Relaxed surfaces of Li2HfI6 (R-3)

Miller indices refer to the conventional cell with roughly a = 7.3 Å, c = 21.6 Å. A slab's termination, or an adsorbate's site, needn't be the most stable one. Unless it was free, the lattice is the bulk crystal's, which may come from another functional.

A (0001) slab (2 Hf, 12 I and 4 Li atoms), relaxed in r2SCAN+D4:
18
Lattice="7.2379 0 0 -3.6189 6.2682 0 0 0 25.2212" pbc="T T F"
I -1.15 2.012 7.5
I 2.451 4.266 7.5
I -1.301 6.258 7.5
Hf 0 0 9.164
Li 3.619 2.089 9.153
Li 0 4.179 9.175
I 4.92 0.01 10.827
I 1.168 2.002 10.827
I 4.769 4.256 10.827
I -1.168 2.177 14.394
I 2.318 4.168 14.394
I -1.15 6.191 14.394
Li 0 0 16.046
Li 3.619 2.089 16.069
Hf 0 4.179 16.057
I 1.15 2.166 17.721
I -2.318 4.189 17.721
I 1.168 6.181 17.721

A (10-17) slab (4 Hf, 24 I and 8 Li atoms), relaxed in r2SCAN+D4:
36
Lattice="7.2379 0 0 -3.6189 16.169 0 0 0 27.7344" pbc="T T F"
I -2.254 14.895 7.6
I 5.05 0.752 8.23
I 1.23 2.453 9.195
Li 0.049 14.739 9.212
Hf -3.576 16.059 9.809
I 4.806 4.582 10.14
I 2.361 13.62 10.385
Li 3.652 1.949 10.739
I 1.319 6.376 11.004
I -1.341 15.455 11.488
Li 0.029 3.738 11.58
I 4.778 8.213 11.87
I 6.073 1.085 12.141
Hf 3.638 5.673 12.51
I 1.143 10.242 12.856
I 2.483 3.149 13.162
Li 0 7.562 13.404
I -2.343 12.044 13.733
I 5.962 4.965 14.002
Li 3.618 9.448 14.33
I 1.136 13.86 14.573
I 2.476 6.768 14.878
Hf -0.019 11.337 15.225
I -2.454 15.925 15.593
I -1.159 8.797 15.864
I 4.96 1.555 16.246
Li 3.59 13.272 16.154
I 2.3 10.634 16.731
Li -0.033 15.061 16.995
I 1.258 3.389 17.35
I -1.187 12.428 17.595
Hf -0.043 0.951 17.926
Li 3.57 2.271 18.523
I 2.389 14.556 18.539
I 2.188 0.089 19.504
I 5.873 2.115 20.135

A (01-15) slab (4 Hf, 24 I and 8 Li atoms), relaxed in r2SCAN+D4:
36
Lattice="7.2379 0 0 3.6189 12.5165 0 0 0 30.351" pbc="T T F"
I 5.904 12.326 7.576
I 9.444 10.403 8.5
Li 7.208 0.19 9.135
I 6.019 8.867 9.693
Hf 7.214 11.489 9.936
I 4.907 1.461 10.166
I 2.455 6.89 10.924
Li 3.596 9.582 11.155
I 4.972 12.339 11.494
I 5.931 5.241 12.042
Li 7.224 7.932 12.222
I 8.407 10.632 12.42
I 2.459 3.558 13.165
Hf 3.613 6.156 13.437
I 4.776 8.742 13.723
I 6.09 1.688 14.421
Li 7.241 4.421 14.587
I 8.525 7.09 14.791
I 5.951 12.512 15.56
Li 3.616 2.664 15.764
I 4.767 5.398 15.93
I 9.7 10.86 16.628
Hf 7.244 0.93 16.914
I 1.16 3.527 17.186
I 6.068 8.97 17.931
Li 7.251 11.67 18.129
I 4.926 1.845 18.309
I 2.266 7.264 18.857
Li 3.642 10.02 19.196
I 1.164 0.196 19.427
I 5.95 5.625 20.185
Hf 7.262 8.113 20.415
I 8.456 10.735 20.658
Li 3.649 6.896 21.216
I 5.031 9.199 21.851
I 8.572 7.276 22.775

A (10-14) slab (3 Hf, 18 I and 6 Li atoms), relaxed in r2SCAN+D4:
27
Lattice="7.2379 0 0 0 10.8338 0 0 0 28.0918" pbc="T T F"
I 1.361 10.206 7.54
I 5.045 1.167 8.663
Li 3.665 9.641 9.058
I 5.975 8.261 9.91
I 1.219 2.568 10.034
Hf 0.037 10.766 9.973
Li 3.639 1.678 11.402
I 2.274 9.753 11.442
I 4.786 4.373 11.478
I 6.067 0.492 12.534
Li 0.017 3.195 12.674
I 1.294 5.882 12.771
I 2.475 2.222 14.05
Hf 3.619 4.835 14.046
I 4.763 7.449 14.042
I 5.944 3.789 15.321
Li 7.22 6.476 15.417
I 1.17 9.179 15.558
I 2.452 5.298 16.614
Li 3.599 7.993 16.69
I 4.964 10.752 16.65
I 6.019 7.102 18.058
Hf 7.2 9.739 18.119
I 1.263 1.41 18.182
Li 3.573 0.03 19.034
I 2.193 8.504 19.429
I 5.877 10.299 20.552

A (11-29) slab (6 Hf, 36 I and 12 Li atoms), relaxed in r2SCAN+D4:
54
Lattice="12.5364 0 0 -2.0894 12.8605 0 0 0 28.7604" pbc="T T F"
I 2.056 11.279 7.602
I 10.443 11.299 7.596
I 4.211 7.93 9.308
I 8.288 7.929 9.307
I -0.029 8.327 9.376
Hf -0.022 11.294 9.522
Li 3.789 10.652 9.669
Li 8.704 10.653 9.652
I 2.09 1.138 9.805
I 6.251 5.111 11.243
I 6.25 10.86 11.175
Hf 6.248 7.94 11.321
I 10.536 5.034 11.399
I 1.977 5.057 11.408
Li 1.942 8.032 11.426
Li 10.541 8.032 11.428
I 10.531 10.994 11.644
I 1.946 10.969 11.655
I 4.252 1.999 13.314
I 8.303 1.978 13.296
I -0.017 2.118 13.327
Li 8.373 4.946 13.376
Hf -0.009 4.975 13.445
Li 4.156 4.958 13.397
I 4.274 7.991 13.354
I 8.225 7.986 13.358
I -0.032 7.817 13.623
I 4.211 11.939 15.137
Hf 6.277 1.921 15.315
Li 2.112 1.938 15.363
Li 10.432 1.951 15.384
I 6.285 4.778 15.433
I 2.016 4.897 15.446
I -0.096 11.766 15.406
I 8.49 11.771 15.403
I 10.502 4.918 15.464
I 2.233 8.787 17.106
I 6.184 8.763 17.116
Li 2.237 11.724 17.335
Li 6.174 11.725 17.332
I 4.291 1.839 17.353
I 8.269 1.862 17.362
Hf 10.467 11.816 17.44
I 0.018 1.785 17.517
I 10.465 8.897 17.585
I 4.178 5.758 18.956
Li 0.39 9.104 19.091
Li 8.011 9.103 19.109
Hf 4.2 8.463 19.238
I 4.208 11.43 19.384
I -0.033 11.827 19.453
I 8.427 11.827 19.453
I 2.123 8.478 21.159
I 6.272 8.457 21.165

A (20-25) slab (5 Hf, 30 I and 10 Li atoms), relaxed in r2SCAN+D4:
45
Lattice="7.2379 0 0 -3.6189 17.2983 0 0 0 30.1929" pbc="T T F"
I -2.249 17.285 7.499
Li 0.065 16.383 8.842
I 5.053 1.476 9.005
I 2.369 14.843 9.358
I 1.347 10.474 10.025
Hf -3.576 17.272 9.996
I 1.221 2.525 10.663
I -1.33 15.959 11.19
Li 3.653 9.546 11.386
I -2.22 11.94 11.522
Li 3.64 1.334 11.795
I -1.264 8.027 11.897
I 4.787 3.934 12.492
Hf 0.017 10.468 12.519
I 2.454 17.212 12.615
I 1.201 13.024 13.157
Li 0.019 2.51 13.384
I 2.256 9.166 13.736
I 1.295 5.1 14.099
Li 3.61 11.876 14.372
I 2.475 1.243 14.492
Hf 3.619 3.786 15.096
I -1.196 10.426 15.142
I -2.423 14.443 15.05
I 4.763 6.328 15.701
Li 0.009 12.994 15.821
I 5.942 2.471 16.094
I 1.363 15.704 16.457
Li -0.019 5.061 16.809
I 2.418 11.845 17.036
I 1.165 7.658 17.577
I 2.451 3.637 17.701
Hf 3.602 14.402 17.674
I -2.355 16.842 18.296
Li 3.598 6.237 18.397
I -1.399 12.929 18.671
Li -0.034 15.323 18.807
I 4.949 8.91 19.003
I 6.017 5.046 19.53
Hf -0.043 7.597 20.197
I 2.272 14.395 20.168
I 1.25 10.026 20.835
I 2.185 6.095 21.187
Li 3.554 8.486 21.351
I -1.37 7.585 22.693

A (01-12) slab (3 Hf, 18 I and 6 Li atoms), relaxed in r2SCAN+D4:
27
Lattice="7.2379 0 0 0 8.0614 0 0 0 30.8872" pbc="T T F"
I 5.917 1.281 7.492
Li 3.606 2.337 8.721
I 1.291 3.917 9.086
I 2.233 8.051 9.165
Hf 7.226 1.578 9.982
I 6.043 7.175 10.906
I 4.984 3.031 11.004
Li 3.623 0.42 11.911
I 1.178 1.901 12.587
I 2.472 5.963 12.861
Li 7.233 7.446 13.604
I 4.787 0.771 14.583
I 5.944 4.948 14.615
Hf 3.619 6.375 15.444
I 2.451 3.917 16.304
I 1.293 7.802 16.272
Li 0.005 5.304 17.283
I 4.766 6.787 18.026
I 6.06 2.787 18.3
Li 3.615 4.268 18.977
I 2.254 1.657 19.883
I 1.195 5.575 19.981
Hf 0.012 3.11 20.905
I 5.005 4.699 21.722
I 5.947 0.772 21.801
Li 3.632 2.351 22.166
I 1.321 3.408 23.395

A (10-11) slab (3 Hf, 18 I and 6 Li atoms), relaxed in r2SCAN+D4:
27
Lattice="7.2379 0 0 -3.6189 7.2034 0 0 0 31.7945" pbc="T T F"
I 1.333 0.861 7.462
I 2.35 5.113 8.359
Li 0.025 6.721 8.392
I 5.006 1.7 9.368
Hf -3.607 7.18 9.804
I -1.351 5.548 10.467
I 1.184 2.143 11.305
Li 3.618 0.649 11.947
I 2.427 6.225 12.24
I 4.787 2.839 13.501
Li 0.007 1.2 13.863
I -1.153 6.845 14.455
I 1.3 3.402 15.409
Hf 3.619 1.818 15.897
I 5.938 0.235 16.386
I 4.772 3.995 17.339
Li -0.007 2.436 17.931
I 2.451 0.797 18.294
I 1.192 4.615 19.554
Li 3.62 2.987 19.848
I 6.054 1.493 20.49
I -2.268 5.292 21.327
Hf -0.012 3.66 21.991
I 2.232 1.936 22.426
Li 3.594 4.119 23.403
I 1.269 5.727 23.435
I -1.333 2.776 24.333

A (11-26) slab (5 Hf, 30 I and 10 Li atoms), relaxed in r2SCAN+D4:
45
Lattice="10.8338 0 0 -4.8355 11.5663 0 0 0 29.004" pbc="T T F"
I 2.905 3.499 7.566
I 1.335 7.356 7.57
I 4.986 6.581 9.182
Hf 2.475 5.571 9.443
Li 3.418 1.828 9.72
Li 0.495 8.896 9.724
I 1.06 0.37 9.927
I -0.237 4.454 9.884
I -2.181 8.217 9.947
I 0.007 11.346 11.202
I 3.338 3.801 11.598
I 1.842 7.449 11.593
Li 0.647 2.672 11.937
Hf -2.604 10.242 11.922
Li -0.863 6.319 11.957
I 5.659 9.169 12.427
I 8.802 1.507 12.491
I 7.261 5.219 12.511
I 1.88 0.688 13.884
I -1.436 8.586 13.904
I 0.095 4.573 14.131
Hf 8.324 3.48 14.502
Li 6.711 7.299 14.507
Li 5.102 11.228 14.497
I 5.72 2.387 14.873
I 3.935 6.272 15.12
I 2.415 9.94 15.1
I 9.388 1.741 16.493
I 7.847 5.453 16.513
I 6.154 9.357 16.577
Li 6.677 0.641 17.047
Li 5.168 4.288 17.067
Hf 3.583 8.285 17.082
I 2.476 3.159 17.406
I -0.863 11.078 17.411
I 0.972 7.18 17.802
I 6.051 2.506 19.12
I 4.754 6.591 19.077
I 3.16 10.309 19.057
Li 2.396 5.132 19.284
Li 0.484 9.631 19.28
Hf 3.34 1.39 19.561
I 0.829 0.379 19.822
I 2.909 3.461 21.438
I -0.356 11.17 21.434

A (2-1-16) slab (5 Hf, 30 I and 10 Li atoms), relaxed in r2SCAN+D4:
45
Lattice="10.8338 0 0 -4.8355 11.5663 0 0 0 30.5901" pbc="T T F"
I -0.312 6.652 7.344
I 2.746 5.793 9.836
I 1.199 9.435 9.855
Hf 0 6.778 10.036
I 3.994 1.636 10.068
I -0.924 4.142 10.513
I -2.535 7.945 10.522
Li 1.75 3.375 10.588
Li -1.222 10.395 10.659
I 7.369 0.927 12.347
I 5.845 4.572 12.323
I 4.417 8.645 12.48
Li 3.187 5.973 12.727
Li 1.65 9.619 12.762
Hf 4.79 1.992 12.86
I 0.517 6.994 12.956
I 2.199 3.113 13.308
I -1.058 10.931 13.376
I 7.449 7.741 14.909
I 5.881 11.444 14.934
I 9.171 3.823 14.959
Li 8.06 1.068 15.323
Li 6.446 4.997 15.267
Hf 4.835 8.815 15.295
I 5.335 2.242 15.631
I 3.79 6.187 15.656
I 2.222 9.89 15.681
I -0.105 6.7 17.214
I 1.474 2.951 17.282
I -1.679 10.637 17.634
Hf -1.118 4.072 17.73
Li -2.813 8.012 17.828
Li 0.486 0.091 17.863
I 5.254 8.986 18.11
I 7.137 5.137 18.243
I 8.661 1.493 18.267
Li 0.059 7.236 19.932
Li 1.923 2.689 20.002
I 4.597 1.923 20.077
I 1.372 9.686 20.068
I -0.322 4.428 20.522
Hf -1.162 10.853 20.554
I -2.362 8.196 20.735
I 0.926 0.271 20.754
I -0.851 10.979 23.246

A (02-21) slab (4 Hf, 24 I and 8 Li atoms), relaxed in r2SCAN+D4:
36
Lattice="7.2379 0 0 -3.6189 13.9448 0 0 0 28.774" pbc="T T F"
I 2.311 5.215 7.449
I 4.937 8.259 7.876
Li 0.005 6.659 8.186
I 5.856 4.68 9.507
Hf 3.621 6.466 9.625
I 1.387 8.214 9.989
I -1.283 11.741 10.558
I 4.933 0.852 11.004
Li 3.624 13.177 11.281
I 2.421 4.563 11.431
Li 0.007 6.152 11.923
I 4.816 7.791 11.889
I 2.25 11.234 12.666
Hf -0.001 13.001 12.739
I 1.37 0.785 13.097
I 6.062 4.231 13.758
Li 3.628 5.871 13.76
I 1.206 7.473 14.231
I -1.206 11.097 14.543
I 4.795 0.394 15.016
Li 3.61 12.699 15.014
I 2.249 3.84 15.677
Hf 0.001 5.568 16.035
I 4.988 7.336 16.108
I 2.422 10.779 16.885
Li -0.007 12.418 16.851
I 1.198 0.062 17.343
Li 3.614 5.392 17.493
I 5.924 3.773 17.77
I 1.283 6.828 18.216
I -1.387 10.356 18.785
Hf 3.617 12.104 19.149
I 1.382 13.889 19.267
Li -0.005 11.91 20.588
I 2.301 10.311 20.898
I -2.311 13.355 21.325
